Relaxed structures from a DFT study of P substituting for Sc at the Σ5 (310)[001] symmetric tilt grain boundary in L12 Al3Sc

They can include metastable forms and reference structures, such as a clean host or a free molecule. Learned potentials proposed many of the starting structures, and made any amorphous part.

A bicrystal and its third vector (Al132PSc43), relaxed in r2SCAN:
176
Lattice="8.1732 0 0 4.0866 12.923 -0.0053 0.0001 -0.0119 29.1671" pbc="T T T"
Al 3.065 8.678 0.648
Al 7.151 8.681 0.648
Al 3.065 2.186 0.859
Al 7.151 2.188 0.863
Al 1.021 0.282 1.247
Al 5.108 0.282 1.247
Al 5.106 6.668 1.208
Al 9.197 6.668 1.208
Al 3.065 4.716 1.861
Al 7.151 4.717 1.861
Sc 7.151 11.263 1.946
Sc 11.238 11.263 1.944
Al 5.107 9.309 2.428
Al 9.196 9.309 2.428
Al 1.023 2.92 2.503
Al 5.106 2.92 2.503
Sc 3.065 7.357 3.221
Sc 7.151 7.359 3.208
Al 3.065 0.92 3.253
Al 7.151 0.918 3.251
Al 5.107 11.907 3.85
Al 9.196 11.907 3.85
Al 5.111 5.432 3.855
Al 9.192 5.432 3.855
Sc 3.065 3.522 4.545
Sc 7.151 3.516 4.532
Al 7.151 9.948 4.489
Al 11.238 9.95 4.486
Al 1.02 1.563 5.148
Al 5.11 1.563 5.148
Al 5.11 8.015 5.149
Al 9.193 8.015 5.149
Al 3.065 6.088 5.819
Al 7.151 6.08 5.805
Sc 7.151 12.546 5.784
Sc 11.238 12.54 5.787
Al 5.108 10.599 6.433
Al 9.195 10.599 6.433
Al 5.115 4.149 6.463
Al 9.188 4.149 6.463
Al 3.065 2.197 7.109
Al 7.151 2.198 7.107
Sc 3.065 8.668 7.107
Sc 7.151 8.652 7.117
Al 1.017 0.274 7.737
Al 5.113 0.274 7.737
Al 5.118 6.713 7.75
Al 9.185 6.713 7.75
Sc 3.065 4.765 8.39
Sc 7.151 4.76 8.398
Al 7.152 11.262 8.358
Al 11.238 11.251 8.384
Al 5.108 9.294 9.039
Al 9.195 9.294 9.039
Al 1.02 2.849 9.067
Al 5.11 2.849 9.067
Sc 3.065 0.9 9.675
Sc 7.151 0.91 9.694
Al 3.065 7.286 9.697
Al 7.152 7.328 9.71
Al 5.095 11.922 10.311
Al 9.208 11.922 10.311
Al 5.088 5.441 10.372
Al 9.215 5.44 10.372
Sc 11.238 9.927 10.931
Sc 7.152 10.021 10.875
Al 3.065 3.5 11.015
Al 7.151 3.455 11.045
Al 1.032 1.562 11.673
Al 5.098 1.562 11.673
Al 5.312 8.101 11.751
Al 8.991 8.101 11.751
P 3.065 7.373 12.143
Al 7.151 12.52 12.32
Al 11.238 12.472 12.34
Sc 7.152 5.991 12.375
Al 5.01 4.141 12.715
Al 9.293 4.141 12.715
Al 5.144 10.698 12.817
Al 9.159 10.698 12.818
Sc 3.065 2.214 13.819
Sc 7.151 2.241 13.808
Al 1.024 0.188 14.046
Al 5.106 0.188 14.046
Al 4.981 6.69 14.095
Al 9.323 6.69 14.095
Sc 7.152 8.823 14.149
Sc 3.065 8.965 14.22
Al 5.097 4.217 15.268
Al 9.206 4.217 15.268
Al 5.132 10.71 15.467
Al 9.172 10.71 15.467
Al 7.151 6.241 15.767
Al 7.151 12.637 15.841
Al 11.238 12.611 15.819
Al 3.065 6.244 15.882
Al 5.128 8.144 16.422
Al 9.175 8.144 16.422
Sc 1.016 1.634 16.547
Sc 5.114 1.634 16.547
Al 7.151 3.602 17.009
Al 3.065 3.587 17.053
Al 7.152 9.966 17.106
Al 11.238 9.965 17.088
Sc 5.119 5.537 17.836
Sc 9.184 5.537 17.836
Al 5.109 11.979 17.848
Al 9.194 11.979 17.848
Al 7.151 0.99 18.448
Al 3.065 7.465 18.448
Al 7.152 7.466 18.45
Al 3.065 0.992 18.451
Al 1.02 2.948 19.094
Al 5.109 2.948 19.094
Sc 5.106 9.385 19.132
Sc 9.197 9.385 19.132
Al 7.152 11.335 19.749
Al 11.238 11.334 19.748
Al 3.065 4.884 19.755
Al 7.152 4.885 19.758
Sc 1.02 0.354 20.383
Sc 5.11 0.354 20.383
Al 5.107 6.82 20.413
Al 9.196 6.82 20.413
Al 3.065 2.301 21.034
Al 7.152 2.301 21.036
Al 7.152 8.748 21.062
Al 3.065 8.752 21.066
Sc 5.109 4.244 21.711
Sc 9.194 4.244 21.711
Al 5.109 10.696 21.704
Al 9.194 10.696 21.704
Al 3.065 6.179 22.343
Al 7.152 6.178 22.345
Al 7.152 12.633 22.328
Al 11.238 12.632 22.328
Al 1.021 1.655 22.968
Al 5.109 1.655 22.968
Sc 5.109 8.116 23.017
Sc 9.194 8.117 23.017
Al 3.065 3.609 23.644
Al 7.152 3.609 23.644
Al 7.152 10.055 23.662
Al 11.238 10.056 23.661
Al 5.109 5.542 24.34
Al 9.194 5.543 24.34
Sc 5.109 12.008 24.268
Sc 9.194 12.008 24.268
Al 3.065 1.004 24.898
Al 7.152 1.004 24.897
Al 3.065 7.437 24.956
Al 7.152 7.436 24.957
Sc 1.022 2.945 25.507
Sc 5.108 2.945 25.507
Al 5.108 9.464 25.608
Al 9.195 9.464 25.608
Al 7.152 11.381 26.243
Al 11.238 11.384 26.243
Al 3.065 4.841 26.358
Al 7.152 4.84 26.36
Al 1.021 0.423 26.914
Al 5.108 0.423 26.914
Sc 5.107 6.88 26.96
Sc 9.196 6.88 26.96
Al 3.065 8.867 27.281
Al 7.152 8.864 27.282
Al 3.065 2.238 27.385
Al 7.152 2.237 27.385
Sc 5.107 10.673 28.39
Sc 9.196 10.673 28.39
Al 7.152 12.715 28.623
Al 11.238 12.717 28.623
Sc 5.108 3.968 28.741
Sc 9.196 3.968 28.741
Al 3.065 6.098 28.785
Al 7.152 6.102 28.787

A bicrystal and its third vector (Al66PSc21), relaxed in r2SCAN:
88
Lattice="4.0866 0 0 0 12.923 -0.0111 0.0003 -0.025 29.2013" pbc="T T T"
Al 3.065 8.679 0.646
Al 3.065 2.184 0.854
Al 1.022 0.281 1.242
Al 1.022 6.669 1.203
Al 3.065 4.714 1.858
Sc 3.065 11.262 1.944
Al 1.022 9.308 2.427
Al 1.022 2.919 2.498
Al 3.065 0.918 3.248
Sc 3.065 7.357 3.211
Al 1.022 11.904 3.849
Al 1.022 5.432 3.851
Sc 3.065 3.52 4.538
Al 3.065 9.947 4.488
Al 1.022 1.56 5.144
Al 1.022 8.016 5.149
Al 3.065 6.086 5.81
Sc 3.065 12.54 5.785
Al 1.022 10.598 6.438
Al 1.022 4.145 6.453
Al 3.065 2.19 7.107
Sc 3.065 8.657 7.121
Al 1.022 0.275 7.74
Al 1.022 6.708 7.763
Sc 3.065 4.741 8.363
Al 3.065 11.26 8.378
Al 1.022 2.849 9.06
Al 1.022 9.28 9.05
Sc 3.065 0.92 9.694
Al 3.065 7.261 9.725
Al 1.022 5.394 10.348
Al 1.022 11.934 10.318
Sc 3.065 9.99 10.907
Al 3.065 3.557 11.063
Al 1.022 1.605 11.689
Al 1.021 8.202 11.703
P 3.064 7.115 12.209
Al 3.065 12.519 12.333
Al 1.022 4.212 12.726
Al 1.021 10.716 12.841
Sc 3.065 2.222 13.833
Al 1.022 0.189 14.059
Al 1.022 6.622 14.116
Sc 3.066 8.833 14.185
Al 1.022 4.197 15.3
Al 1.022 10.681 15.482
Al 3.065 12.612 15.841
Al 3.066 6.223 15.895
Al 1.022 8.102 16.446
Sc 1.022 1.611 16.571
Al 3.065 3.572 17.055
Al 3.065 9.928 17.11
Sc 1.022 5.507 17.88
Al 1.022 11.951 17.862
Al 3.065 0.965 18.47
Al 3.065 7.438 18.476
Al 1.022 2.918 19.123
Sc 1.022 9.363 19.161
Al 3.065 4.857 19.793
Al 3.065 11.31 19.774
Sc 1.022 0.326 20.407
Al 1.022 6.795 20.443
Al 3.065 2.273 21.065
Al 3.065 8.728 21.091
Sc 1.022 4.216 21.741
Al 1.022 10.671 21.73
Al 3.065 6.151 22.376
Al 3.065 12.606 22.355
Al 1.022 1.627 22.997
Sc 1.022 8.092 23.042
Al 3.065 3.582 23.676
Al 3.065 10.029 23.689
Sc 1.022 11.98 24.297
Al 1.022 5.517 24.369
Al 3.065 0.975 24.929
Al 3.065 7.41 24.986
Sc 1.022 2.917 25.539
Al 1.022 9.437 25.637
Al 3.065 11.355 26.273
Al 3.065 4.814 26.386
Al 1.022 0.394 26.945
Sc 1.022 6.852 26.989
Al 3.065 8.836 27.312
Al 3.065 2.209 27.416
Sc 1.022 10.644 28.422
Al 3.065 12.685 28.655
Sc 1.022 3.941 28.77
Al 3.065 6.074 28.816
